Relaxed structures from a DFT study of an O vacancy near the interface of amorphous Al2O3 on amorphous SiO2

They can include metastable forms and reference structures, such as a clean host or a free molecule. Learned potentials proposed many of the starting structures, and made any amorphous part.

A periodic cell (Al104O295Si70, charge +1, net moment 1 μB), relaxed in HSE06:
469
Lattice="11 11 0 -11 11 0 0 0 24.3453" pbc="T T T"
Al 2.329 8.348 0.045
Al 2.451 19.248 0.101
Al 2.485 2.913 0.18
O 2.793 6.322 0.188
Si 7.087 7.404 0.225
Al -5.688 11.998 0.169
Al 5.273 12.011 0.159
Al 2.608 13.998 0.226
O 2.94 17.316 0.176
Si -1.984 5.183 0.299
Si -3.766 7.471 0.261
O 4.128 8.654 0.329
O 1.085 1.873 0.361
O -6.74 8.613 0.374
Si -2.181 16.124 0.36
O 1.154 13.044 0.508
Al 6.04 15.906 0.544
O 2.331 10.255 0.611
O -6.954 13.171 0.582
Al -5.068 15.801 0.56
Al -0.446 2.789 0.716
O -8.566 10.14 0.658
Al -10.017 11.121 0.737
O 4.12 13.25 0.73
O -3.296 4.263 0.831
Al 0.909 11.278 0.787
Al -0.398 13.898 0.864
O 9.392 12.568 0.952
O 6.019 6.529 1.141
O -3.423 15.328 1.109
O -4.75 6.549 1.242
Al -1.148 18.683 1.227
Al -1.107 7.678 1.301
O 8.094 8.216 1.251
O -2.82 8.334 1.286
O -1.484 12.674 1.29
Al 3.788 9.952 1.571
O -1.551 16.979 1.635
O -1.465 5.939 1.68
O 1.792 7.959 1.699
Al -7.078 9.881 1.663
O 5.135 11.051 1.675
O 2.711 15.031 1.73
O 2.541 3.723 1.804
O -5.867 11.165 1.761
O 1.98 18.825 1.779
Al 2.317 6.264 1.927
Al 2.619 17.152 1.982
O -5.641 15.13 2.071
O 5.609 15.152 2.119
Al -6.922 13.99 2.246
O -0.115 3.543 2.268
Al 8.567 11.964 2.286
Al 7.278 14.641 2.445
O 0.073 14.792 2.359
O -10.336 10.763 2.486
O 0.651 10.899 2.537
Al 4.165 14.188 2.478
O -0.519 8.563 2.635
Al -2.497 12.346 2.606
O -0.419 19.393 2.596
O 7.528 10.628 2.656
Al -3.535 9.173 2.837
O -3.477 10.899 2.791
O 7.16 12.986 2.845
Al 5.379 6.708 2.881
O -5.157 8.564 2.873
Al 7.426 8.917 2.851
Al 1.25 9.193 2.883
Al 1.314 20.073 2.874
O 1.136 5.562 3.03
Al -5.326 6.854 2.992
O 5.805 8.365 3.002
Al -3.984 15.096 2.998
Al -0.96 16.045 2.998
Al -0.624 5.081 3.106
O 3.639 6.406 3.136
Al 5.944 11.68 3.139
O -3.979 13.28 3.096
O 3.998 17.384 3.146
O -7.899 9.805 3.217
O 3.074 9.816 3.162
Al 1.389 3.674 3.306
Al -5.101 11.861 3.264
Al 1.614 14.794 3.267
O 1.652 16.607 3.439
O -2.442 4.153 3.52
O 4.542 12.855 3.589
O -6.629 12.975 3.649
O 9.644 12.312 3.664
O -2.355 15.282 3.716
Al 0.343 0.786 3.867
Al 0.347 11.933 3.933
O 1.683 13.101 3.912
O -4.7 16.576 3.916
O 1.59 1.986 3.959
O -1.381 12.413 3.99
O 3.291 14.909 4.142
O -2.548 19.361 4.125
O -1.18 6.315 4.243
O -2.693 8.453 4.173
O -4.318 5.963 4.256
O -0.811 17.151 4.284
O 2.801 4.054 4.382
Al -0.852 8.062 4.355
Al -0.757 18.903 4.369
O 0.969 8.537 4.511
Al -1.652 2.824 4.564
Al 3.905 10.216 4.647
O 5.607 10.758 4.637
Al 3.058 16.713 4.64
O 0.971 19.582 4.562
O -0.184 3.842 4.734
Al 3.009 5.755 4.739
Al -7.149 10.294 4.716
O -5.462 10.848 4.708
Al -2.612 5.53 4.879
Al 3.297 13.235 4.944
Al -7.881 13.337 4.991
O 0.296 10.956 5.44
Al -1.581 13.392 5.45
O -0.137 14.376 5.4
Al -1.851 16.158 5.419
O -10.803 10.975 5.474
O 3.044 11.489 5.548
O 3.583 8.762 5.6
O -8.038 11.541 5.618
O -7.465 8.837 5.685
Al -4.797 16.984 5.745
O 4.372 5.832 5.822
O 4.353 16.68 5.821
Al 8.029 8.201 5.857
Al -3.069 8.365 5.943
O -3.038 17.328 5.94
O -2.49 4.012 5.972
Al -4.933 6.087 5.962
O 1.921 6.545 6.005
Al 1.882 8.299 5.963
Al 1.845 19.309 6.029
O -1.259 1.972 6.111
O -1.126 8.537 6.12
O 8.131 10.227 6.055
O -2.62 14.642 6.119
O 6.2 7.792 6.21
O -3.035 10.152 6.196
Al 6.561 11.083 6.154
O 2.026 17.586 6.173
O -1.138 19.072 6.179
O -2.803 6.586 6.32
O -4.894 7.804 6.34
Al -4.527 11.101 6.265
Al 9.588 11.222 6.277
Al -1.256 10.455 6.443
O 6.819 12.752 6.424
Al -0.674 3.711 6.597
Al -9.436 11.145 6.608
Al 1.64 11.152 6.568
O -4.51 12.739 6.624
O 3.525 13.935 6.608
O -7.634 14.065 6.666
O -1.454 12.257 6.755
O -0.688 16.456 6.777
Al 4.783 8.573 6.857
O -0.283 5.358 6.971
Al -6.312 8.625 6.969
Al 0.026 14.922 7.043
O -4.994 15.619 6.989
O 6.12 15.625 7.009
Al 7.252 14.272 7.068
Al 4.238 4.608 7.228
O 5.624 10.086 7.207
Al -3.941 14.232 7.163
O 1.73 9.52 7.315
O -5.444 10.089 7.312
Al 4.327 15.489 7.253
O -9.354 9.539 7.414
Al 1.403 5.768 7.597
Al -1.28 6.763 7.575
Al -1.11 17.935 7.626
O 1.308 12.457 7.688
O 1.611 15.223 7.665
O 1.358 1.457 7.753
Al 1.887 16.942 7.871
O 9.896 11.092 8.027
O -0.849 10.503 8.189
Al 2.556 13.777 8.24
Al 2.553 2.84 8.3
O -0.915 3.107 8.35
O 3.154 5.663 8.27
Al -0.462 12.329 8.345
O 0.389 7.089 8.416
O -0.847 14.136 8.389
O 3.598 16.827 8.358
O -2.186 19.274 8.446
O -2.262 8.127 8.467
O 4.034 8.767 8.479
O 0.515 17.983 8.48
O -7.013 8.785 8.591
Al -0.19 1.526 8.656
O -2.243 16.83 8.747
O -2.264 5.685 8.804
O 7.403 14.33 8.895
O -3.651 14.411 8.944
O -6.775 14.535 8.941
O 4.307 14.504 8.873
Al 2.442 9.375 8.985
Al -5.267 9.637 9.044
Al 5.704 9.663 8.96
Al 8.922 9.933 9.022
Al -8.572 9.429 9.078
Al -2.043 9.714 9.203
O 7.294 10.499 9.238
O -3.659 10.405 9.341
Al -2.015 15.142 9.297
Al -1.987 4.05 9.404
Al -3.237 7.032 9.427
Al -3.17 18.171 9.414
O -4.769 7.937 9.643
O 6.251 7.991 9.601
O 5.032 11.131 9.707
O -5.928 11.124 9.767
Al -5.212 14.678 9.812
Al 5.843 14.654 9.766
O 1.785 2.752 9.941
O 2.432 10.856 9.944
O 1.957 13.729 9.928
O -8.55 10.9 10.037
Al 3.532 5.335 10.12
O 1.587 5.454 10.244
Al 0.626 6.943 10.161
O -0.15 12.046 10.173
Al 3.721 16.382 10.161
O 1.777 16.474 10.155
O -0.077 1.016 10.333
O 1.866 8.241 10.283
O -5.522 16.31 10.325
Al 0.689 17.897 10.261
O 5.598 16.284 10.362
O 1.897 19.241 10.352
Al -4.314 11.663 10.542
Al 6.653 11.673 10.5
O 9.57 9.892 10.628
O -1.459 9.874 10.815
Al 1.594 12.24 10.804
O -1.101 4.094 10.924
O -2.691 12.23 10.938
O 8.31 12.193 10.93
O -1.254 15.205 10.86
Al -9.336 12.271 10.953
O 5.948 13.417 11.046
O -3.236 6.723 11.149
O 3.929 6.884 11.055
Al 5.809 6.969 11.146
Al 4.008 10.814 11.098
O -5.072 13.427 11.08
O -3.242 17.74 11.107
O 4.015 17.899 11.145
Al -5.132 6.982 11.229
O -0.719 7.245 11.162
Al -6.935 10.841 11.172
Si -1.331 11.416 11.194
Si 9.65 11.365 11.226
O -0.703 18.268 11.164
Al 1.34 3.997 11.325
Al 1.541 14.959 11.258
Si 2.877 7.991 11.607
O 3.196 4.15 11.671
O 3.346 15.17 11.651
Si 2.939 19.005 11.66
O -7.314 9.346 11.932
O 3.655 9.318 11.877
O 5.795 10.929 11.915
O -5.183 10.952 11.982
O -3.352 3.949 12.132
O -7.867 12.018 12.123
O 3.075 11.972 12.057
Si -1.971 18.07 12.124
Si -1.955 7.061 12.153
O 0.955 13.385 12.174
O -3.434 15.019 12.233
O 0.927 2.338 12.288
Si -1.782 4.26 12.407
Si -1.848 15.303 12.36
Si 6.465 13.97 12.543
Si -4.588 13.996 12.581
O 0.928 15.971 12.57
O 0.826 4.923 12.729
O 1.942 7.37 12.746
O 5.982 7.755 12.723
O -0.78 11.621 12.699
O -4.975 7.799 12.781
O 10.146 11.544 12.751
O 2.002 18.385 12.795
O -1.755 5.729 13.044
O -1.746 16.759 13.031
O -2.414 8.239 13.149
O -2.457 19.254 13.104
Si 3.744 15.043 13.247
Si 3.652 4.054 13.254
Si -0.207 13.022 13.288
O -5.742 14.903 13.252
O 5.355 14.904 13.262
Si -0.26 1.936 13.363
O -1.31 3.134 13.43
O -1.276 14.196 13.353
Si 6.086 11.249 13.475
Si -4.89 11.282 13.539
O -4.163 12.745 13.519
O 6.848 12.699 13.467
Si 1.606 6.005 13.596
Si 1.655 16.977 13.564
Si 7.037 8.399 13.75
Si 3.246 12.114 13.688
Si -3.908 8.435 13.799
Si -7.735 12.145 13.769
O 3.057 5.348 14.024
O -7.881 13.727 14.042
O 3.165 13.705 13.965
O 3.099 16.314 14.015
O -4.075 10.044 14.125
O 6.875 10.007 14.077
O -6.325 11.525 14.242
O 4.655 11.502 14.171
O 2.134 11.242 14.448
O -8.855 11.245 14.482
O 0.689 6.471 14.817
O 0.164 12.778 14.831
O 0.689 17.375 14.768
O 0.083 1.663 14.9
O 6.973 7.712 15.212
O -3.969 7.74 15.253
Si -9.933 11.624 15.635
Si 1.05 11.659 15.579
O 0.219 10.401 16.105
Si -0.045 6.559 16.232
Si -0.011 17.509 16.198
O 0.323 21.338 16.204
O -0.696 8.026 16.447
O -1.191 16.425 16.442
O -0.64 18.984 16.427
O -1.222 5.462 16.451
Si -4.154 7.844 16.846
Si 6.838 7.825 16.813
O 1.812 12.319 16.814
O -9.176 12.375 16.816
O -5.635 7.312 17.216
O 5.388 7.253 17.249
Si -0.327 9.383 17.236
O 1.087 6.319 17.344
O -3.915 9.414 17.304
O 7.071 9.402 17.254
O 1.147 17.28 17.283
Si -0.311 20.313 17.279
O -3.197 17.732 17.515
O -3.247 6.711 17.561
O -2.895 12.2 17.577
O 8.13 12.175 17.594
O 1.622 3.772 17.736
O 1.692 14.742 17.67
Si -2.17 16.517 17.74
Si -2.198 5.508 17.753
O -2.834 3.997 17.93
O -7.84 8.3 17.926
O 3.199 8.308 17.912
O -2.84 15.022 17.929
O -1.563 10.026 18.029
O 9.42 9.966 18.01
Si 7.935 10.569 18.038
Si -3.056 10.602 18.058
Si 1.843 13.218 18.13
Si 1.829 2.244 18.151
Si 1.808 5.266 18.305
O 3.374 5.681 18.29
Si -6.801 7.108 18.278
Si 4.198 7.089 18.293
Si 1.863 16.232 18.251
O 3.421 16.676 18.271
O 0.717 9.035 18.401
O 0.676 19.95 18.494
Si -3.03 13.53 18.564
Si 7.992 13.508 18.58
O -7.737 13.041 18.876
O 3.265 13.016 18.874
O -1.317 6.026 19.017
Si -8.813 8.998 18.999
Si 2.202 9 18.967
O -1.274 17.041 18.994
O 0.719 1.679 19.212
O -8.398 10.527 19.177
O 2.649 10.507 19.216
O 0.71 12.705 19.195
O -4.508 13.294 19.218
O 6.518 13.27 19.241
O 7.233 10.73 19.501
O -3.731 10.779 19.532
O 1.115 16.233 19.695
O -1.957 2.434 19.836
O 1.073 5.284 19.76
O 4.691 7.235 19.847
O -6.278 7.27 19.82
O -1.982 13.438 19.82
Si -7.698 11.779 19.891
Si 3.302 11.782 19.923
Si -4.697 11.949 20.123
Si 6.322 11.921 20.138
O -6.194 11.386 20.173
Si -0.391 5.739 20.311
O 2.317 8.129 20.332
O 4.805 11.43 20.252
Si -0.328 16.721 20.271
O 2.373 19.181 20.388
Si 0.779 1.354 20.814
Si 0.739 12.335 20.789
Si 3.635 7.513 21.048
O -1.292 4.674 21.12
Si -7.302 7.533 21.05
O -1.244 15.673 21.078
Si -1.433 3.098 21.23
O -0.093 11.027 21.228
O -8.636 12.167 21.178
O 2.321 12.17 21.178
Si -1.464 14.112 21.21
O -0.05 0.073 21.316
O -0.138 6.877 21.4
O 0.009 17.809 21.384
O 0.064 2.575 21.581
O -4.429 12.31 21.646
O -0.005 13.514 21.602
O 6.668 12.24 21.651
O 3.3 6.2 21.92
O 3.384 17.187 21.879
O 4.301 8.603 22.034
O -6.614 8.579 22.067
O -1.053 19.918 22.177
O -1.163 8.985 22.323
O -2.528 13.869 22.399
O -2.433 2.757 22.451
Si 10.119 10.459 22.577
Si -0.92 10.555 22.558
Si 0.033 18.805 22.641
Si -0.047 7.861 22.66
O -2.348 11.277 22.733
O 8.677 11.144 22.79
Si 7.718 12.434 22.839
Si -3.347 12.531 22.801
O 1.457 8.369 22.928
O 1.536 19.268 23.002
O 2.594 15.031 23.226
O 2.448 4.042 23.26
Si 3.362 5.354 23.289
Si 4.993 9.169 23.343
Si 3.472 16.367 23.255
Si -5.917 9.136 23.375
O -5.929 10.708 23.418
O 4.959 10.746 23.38
O 4.893 4.909 23.585
O -4.464 8.425 23.558
O 6.437 8.438 23.557
O 5.017 15.974 23.573
O -3.064 17.211 23.833
O -2.91 6.302 23.854
O -0.137 10.721 23.934
O -0.13 21.466 23.991
O -0.882 4.204 24.106
O -0.473 7.267 24.117
O -0.524 18.25 24.059
O 6.836 12.647 24.177
O -4.168 12.733 24.174
O -1.034 15.17 24.204

A periodic cell (Al104O295Si70), relaxed in HSE06:
469
Lattice="11 11 0 -11 11 0 0 0 24.3453" pbc="T T T"
Al 2.378 8.432 0.047
Al 2.497 2.907 0.132
Al -5.644 12.006 0.126
Al 5.365 12.008 0.136
Al 2.371 19.42 0.061
O 2.878 6.344 0.203
Al 2.505 13.909 0.161
O 2.876 17.343 0.223
Si -3.884 7.421 0.273
Si 7.123 7.421 0.266
O 1.037 1.96 0.376
Si -2.119 5.156 0.43
O -6.829 8.725 0.364
O 4.181 8.719 0.362
O 1.046 12.957 0.381
Si -2.113 16.153 0.423
O -6.928 13.159 0.506
O 4.085 13.166 0.523
O -8.649 10.299 0.617
O 2.374 10.306 0.601
Al -5.011 15.827 0.594
Al 5.988 15.829 0.612
Al -10.153 11.225 0.777
Al 0.866 11.22 0.768
Al -0.494 2.809 0.866
Al -0.486 13.806 0.861
O -3.363 15.356 1.148
O -3.363 4.358 1.164
O 6.061 6.55 1.188
O -4.942 6.552 1.202
Al -1.157 7.767 1.237
O -1.546 12.524 1.201
O 9.463 12.52 1.232
Al -1.155 18.758 1.24
O -2.915 8.311 1.266
O 8.09 8.309 1.265
O -1.454 6.044 1.649
Al -7.187 10.033 1.614
Al 3.828 10.028 1.611
O -1.451 17.034 1.648
O 2.637 3.706 1.747
O 1.863 8.008 1.693
O -5.868 11.198 1.734
O 5.144 11.196 1.743
O 1.869 19.002 1.715
O 2.639 14.69 1.786
Al 2.389 6.331 1.931
Al 2.387 17.323 1.955
O -5.569 15.104 2.078
O 5.431 15.115 2.102
Al 4.174 13.948 2.197
Al -6.838 13.95 2.179
O -0.087 3.557 2.409
O -0.082 14.543 2.409
O -10.397 10.864 2.527
O 0.62 10.858 2.516
O -0.481 8.523 2.611
Al -2.498 12.263 2.578
Al 8.513 12.277 2.617
O -0.48 19.52 2.608
Al -3.594 9.093 2.85
Al 7.414 9.1 2.848
O -3.515 10.836 2.791
O 7.498 10.844 2.813
O 1.189 5.545 2.932
Al -5.565 6.775 2.944
Al 5.435 6.781 2.925
Al 1.257 9.185 2.888
Al 1.251 20.195 2.888
Al -3.865 4.113 3.02
Al -0.683 5.158 2.996
O -5.197 8.458 2.978
O 5.812 8.462 2.966
Al -3.877 15.109 3
Al -0.683 16.143 2.997
O 1.188 16.532 2.953
O -3.921 13.27 3.098
O 7.079 13.276 3.11
Al 1.523 3.702 3.167
O 3.688 6.447 3.181
O -7.94 9.89 3.19
O 3.07 9.871 3.183
Al 1.516 14.686 3.208
O 3.688 17.434 3.205
Al -5.082 11.864 3.26
Al 5.925 11.863 3.273
O -6.597 12.989 3.629
O 4.411 12.986 3.644
O -2.234 4.396 3.697
O -2.249 15.384 3.687
Al 0.316 0.887 3.936
O 1.648 2.012 3.87
O -4.627 5.611 3.947
Al 0.316 11.871 3.927
O 1.646 12.998 3.911
O -4.644 16.606 3.929
O -1.404 12.353 3.974
O 9.605 12.383 4.015
O -2.612 8.379 4.095
O 8.393 8.392 4.099
O -0.82 6.259 4.346
Al -0.803 7.988 4.342
O -0.837 17.262 4.329
Al -0.805 18.989 4.342
O 2.788 4.077 4.386
O 2.76 15.066 4.448
O 0.981 8.542 4.526
O 0.972 19.557 4.53
Al -7.146 10.302 4.695
Al 3.858 10.274 4.694
O -5.462 10.842 4.684
O 5.541 10.831 4.692
Al 3.037 5.757 4.772
Al 3.04 16.747 4.798
Al 3.149 13.33 4.997
Al -7.881 13.352 4.965
Al -1.872 16.181 5.347
Al -1.855 5.173 5.366
Al -1.596 13.375 5.409
O -0.146 14.336 5.404
Al -1.533 2.377 5.482
O -0.055 3.284 5.494
O -10.759 10.91 5.472
O 0.24 10.888 5.454
O -7.441 8.816 5.623
O 3.552 8.786 5.62
O 2.984 11.522 5.603
O -8.019 11.558 5.605
O 4.404 5.727 5.829
Al -4.767 5.931 5.776
Al -3.104 8.211 5.81
Al 7.891 8.209 5.807
O 4.417 16.699 5.835
Al -4.781 16.936 5.757
O -2.98 6.383 6.034
Al 1.869 8.291 5.986
O -3.004 17.38 6.004
Al 1.876 19.331 5.979
O -2.619 3.633 6.055
O 1.982 6.545 6.106
O -3.031 10.039 6.103
O 7.975 10.033 6.123
O -2.639 14.64 6.057
O 2.007 17.592 6.135
O -4.888 7.72 6.168
O 6.11 7.725 6.161
O -1.166 8.348 6.179
Al -4.501 11.028 6.226
Al 6.502 11.024 6.237
O -1.166 19.336 6.192
Al -1.311 10.424 6.431
Al 9.691 10.423 6.462
Al 1.586 11.131 6.587
Al -9.411 11.16 6.599
O -4.469 12.666 6.61
O 6.555 12.657 6.633
O -0.694 5.445 6.743
O -1.511 12.232 6.73
O -7.606 14.04 6.671
O 3.527 13.95 6.691
O -0.709 16.477 6.729
O 9.483 12.222 6.788
Al -6.268 8.517 6.89
Al 4.729 8.513 6.885
Al -0.025 14.926 7.023
O -4.923 15.578 7.008
O 6.109 15.579 7.023
Al 0.144 3.945 7.093
Al -3.901 14.161 7.151
Al 7.126 14.156 7.157
Al 4.319 4.547 7.258
O 1.687 9.496 7.349
O -5.402 9.989 7.259
O 5.593 9.983 7.262
Al 4.348 15.533 7.275
O -9.309 9.521 7.354
Al -1.205 6.886 7.607
Al -1.184 17.907 7.617
O 1.269 1.463 7.721
O 1.262 12.446 7.692
O 1.545 15.226 7.676
Al 1.733 5.792 7.806
Al 1.845 16.935 7.854
O -0.891 10.479 8.171
O 10.13 10.466 8.199
Al 2.511 13.797 8.238
Al 2.481 2.843 8.257
O 3.441 5.771 8.328
Al -0.497 12.307 8.319
O 3.549 16.859 8.335
Al -0.493 1.312 8.35
O -0.824 3.117 8.388
O 0.444 6.951 8.439
O -0.879 14.103 8.365
O -2.26 8.114 8.496
O -7.01 8.743 8.518
O 3.993 8.714 8.515
O 0.463 17.957 8.457
O -2.24 19.11 8.521
O -2.292 16.69 8.742
O -2.282 5.7 8.761
O -3.653 14.295 8.949
O -6.755 14.547 8.945
Al -8.572 9.384 9.017
Al 2.429 9.36 9.007
Al -5.3 9.598 9
Al 5.702 9.582 9
O 7.385 14.301 8.956
O 4.269 14.611 8.975
Al -2.078 9.705 9.207
Al 8.932 9.701 9.232
Al -1.993 4.051 9.333
O -3.691 10.381 9.322
O 7.312 10.361 9.33
Al -2.032 15.042 9.329
Al -3.262 6.998 9.409
Al -3.256 17.99 9.409
O -4.788 7.911 9.62
O 6.211 7.888 9.613
O -5.955 11.099 9.721
O 5.045 11.09 9.71
Al -5.192 14.623 9.819
Al 5.85 14.648 9.828
O 1.882 2.748 9.932
O 1.936 13.71 9.929
O 2.419 10.839 9.957
O -8.583 10.861 9.968
Al 3.665 5.304 10.136
Al 3.726 16.319 10.12
O -0.176 1.023 10.184
O 1.697 5.426 10.167
Al 0.655 6.877 10.209
O -0.176 12.024 10.159
O 1.754 16.441 10.154
Al 0.676 17.866 10.237
O 1.879 8.195 10.296
O 1.89 19.201 10.299
O -5.433 16.26 10.373
O 5.622 16.286 10.391
Al -4.343 11.627 10.518
Al 6.654 11.624 10.508
O -1.482 9.857 10.812
O 9.519 9.856 10.84
Al -9.432 12.241 10.811
Al 1.571 12.222 10.799
O -1.209 4.151 10.894
O -2.718 12.204 10.92
O 8.28 12.202 10.908
O -1.251 15.139 10.879
O -3.227 6.747 11.138
O 3.975 6.843 11.101
Al -6.99 10.821 11.111
Al 4.01 10.809 11.1
O -5.092 13.392 11.099
O 5.918 13.396 11.093
O -3.239 17.706 11.133
O 4.001 17.857 11.113
Al 5.835 6.937 11.203
Al -5.145 6.964 11.218
O -0.689 7.247 11.179
Si -1.355 11.4 11.185
Si 9.639 11.402 11.204
O -0.7 18.229 11.165
Al 1.457 3.958 11.285
Al 1.527 14.943 11.262
Si 2.914 7.964 11.606
Si 2.927 18.967 11.609
O 3.278 4.142 11.674
O 3.327 15.142 11.67
O -7.325 9.311 11.866
O 3.685 9.296 11.851
O -5.211 10.914 11.945
O 5.789 10.912 11.934
Si -1.952 7.072 12.143
O -7.933 11.975 12.065
O 3.067 11.951 12.063
Si -1.96 18.044 12.135
O 0.92 2.357 12.193
O -3.409 3.965 12.22
O 0.936 13.354 12.173
O -3.429 14.972 12.242
Si -1.832 4.285 12.384
Si -1.845 15.267 12.376
O 0.885 4.947 12.628
Si 6.435 13.946 12.587
Si -4.586 13.952 12.594
O 0.911 15.938 12.587
O -0.809 11.601 12.692
O 10.162 11.616 12.716
O 1.989 7.368 12.765
O 5.997 7.738 12.764
O -4.991 7.76 12.781
O 1.992 18.358 12.755
O -1.756 5.747 13.041
O -1.743 16.727 13.037
O -2.426 8.243 13.145
O -2.438 19.218 13.13
Si -0.237 1.999 13.313
Si 3.68 4.021 13.266
Si -0.22 12.99 13.29
O -5.717 14.861 13.306
O 5.312 14.853 13.318
Si 3.709 15.015 13.265
O -1.282 3.192 13.406
O -1.282 14.17 13.384
Si -4.926 11.239 13.503
Si 6.084 11.231 13.491
O -4.17 12.687 13.513
O 6.85 12.674 13.499
Si 1.634 5.984 13.569
Si 1.644 16.966 13.552
Si -7.775 12.102 13.699
Si 3.236 12.092 13.694
Si -3.926 8.407 13.791
Si 7.063 8.388 13.773
O 3.065 5.307 14.035
O -7.902 13.685 13.996
O 3.116 13.678 13.983
O 3.076 16.297 14.028
O -4.119 10.011 14.115
O 6.882 9.993 14.094
O -6.366 11.492 14.187
O 4.649 11.489 14.182
O -8.884 11.211 14.443
O 2.133 11.203 14.451
O 0.69 6.428 14.777
O 0.151 12.732 14.83
O 0.689 17.395 14.758
O 0.136 1.736 14.851
O 7.005 7.71 15.239
O -3.981 7.721 15.252
Si -9.944 11.643 15.589
Si 1.061 11.64 15.583
O 0.25 10.386 16.143
Si -0.009 6.538 16.207
Si -0.003 17.527 16.191
O 0.253 21.386 16.152
O -1.188 5.449 16.439
O -0.649 8.008 16.436
O -1.185 16.445 16.438
O -0.634 19.002 16.416
Si -4.137 7.841 16.847
Si 6.858 7.839 16.833
O -9.165 12.342 16.791
O 1.827 12.34 16.792
Si -0.304 20.343 17.25
O 1.145 6.298 17.296
O -5.598 7.291 17.264
O 5.399 7.287 17.257
O -3.902 9.417 17.289
Si -0.306 9.355 17.253
O 7.093 9.416 17.271
O 1.153 17.296 17.28
O -3.201 6.727 17.549
O -3.197 17.732 17.537
O -2.849 12.193 17.58
O 8.16 12.184 17.577
O 1.711 3.761 17.684
Si -2.156 5.523 17.744
O 1.705 14.761 17.675
Si -2.154 16.528 17.741
O -2.8 4.015 17.925
O -7.789 8.322 17.935
O 3.213 8.329 17.93
O -2.802 15.023 17.932
O -1.552 9.992 18.033
O 9.442 9.97 18.026
Si 7.963 10.585 18.043
Si 1.876 2.231 18.114
Si -3.036 10.594 18.052
Si 1.871 13.232 18.111
Si 1.86 5.253 18.27
O 3.417 5.698 18.296
Si -6.78 7.109 18.312
Si 4.22 7.116 18.309
Si 1.861 16.252 18.26
O 3.42 16.691 18.289
O 0.724 9.005 18.431
O 0.721 19.994 18.433
Si -2.988 13.528 18.563
Si 8.019 13.521 18.558
O -7.693 13.007 18.834
O 3.305 13.014 18.83
O -1.258 6.062 18.988
Si -8.791 8.996 18.996
Si 2.211 9.005 18.992
O -1.258 17.073 18.984
O 0.759 1.706 19.187
O -8.368 10.511 19.247
O 2.632 10.52 19.244
O 0.756 12.715 19.189
O -4.47 13.295 19.208
O 6.535 13.289 19.199
O -3.718 10.773 19.522
O 7.277 10.764 19.511
O 1.106 5.248 19.712
O 1.105 16.252 19.702
O -1.936 2.436 19.817
O -1.941 13.437 19.82
O -6.285 7.256 19.865
O 4.721 7.271 19.858
Si -7.666 11.79 19.902
Si 3.334 11.798 19.899
Si -4.661 11.957 20.123
Si 6.341 11.952 20.116
O -6.163 11.413 20.203
O 4.836 11.418 20.199
Si -0.339 5.742 20.282
Si -0.338 16.745 20.276
O 2.344 8.13 20.351
O 2.34 19.122 20.355
Si 0.807 1.399 20.794
Si 0.807 12.407 20.795
O -1.284 4.701 21.068
Si -7.338 7.519 21.076
Si 3.667 7.528 21.069
O -1.286 15.705 21.059
Si -1.414 3.129 21.199
O -8.608 12.229 21.17
O 2.393 12.24 21.167
Si -1.419 14.134 21.2
O -0.024 0.121 21.293
O -0.017 11.124 21.294
O -0.028 6.835 21.395
O -0.021 17.829 21.397
O 0.087 2.624 21.55
O -4.36 12.328 21.634
O 6.644 12.324 21.626
O 0.081 13.627 21.553
O 3.373 6.203 21.928
O 3.367 17.199 21.944
O -6.695 8.625 22.059
O 4.306 8.631 22.06
O -1.072 8.988 22.115
O -1.067 19.979 22.118
O -2.421 2.813 22.414
O -2.43 13.826 22.415
Si -0.884 10.522 22.538
Si 10.112 10.515 22.538
Si 0.002 7.877 22.613
Si 0.008 18.871 22.616
O -2.317 11.229 22.729
O 8.675 11.215 22.728
Si -3.283 12.509 22.803
Si 7.717 12.502 22.797
O 1.512 8.354 22.929
O 1.517 19.349 22.936
O 2.496 4.07 23.245
Si 3.427 5.371 23.308
O 2.495 15.07 23.273
Si 3.426 16.37 23.327
Si -5.957 9.156 23.358
Si 5.052 9.157 23.357
O -5.887 10.726 23.371
O 5.122 10.727 23.38
O -4.546 8.374 23.539
O 6.464 8.376 23.531
O -6.042 15.918 23.608
O 4.956 15.92 23.626
O -3.017 6.233 23.902
O -3.006 17.235 23.896
O -0.16 10.521 23.963
O -0.168 21.523 23.964
O -0.534 7.38 24.054
O -0.524 18.374 24.059
O -1.026 4.161 24.238
O -4.12 12.731 24.161
O 6.885 12.733 24.157
O -1.016 15.162 24.235
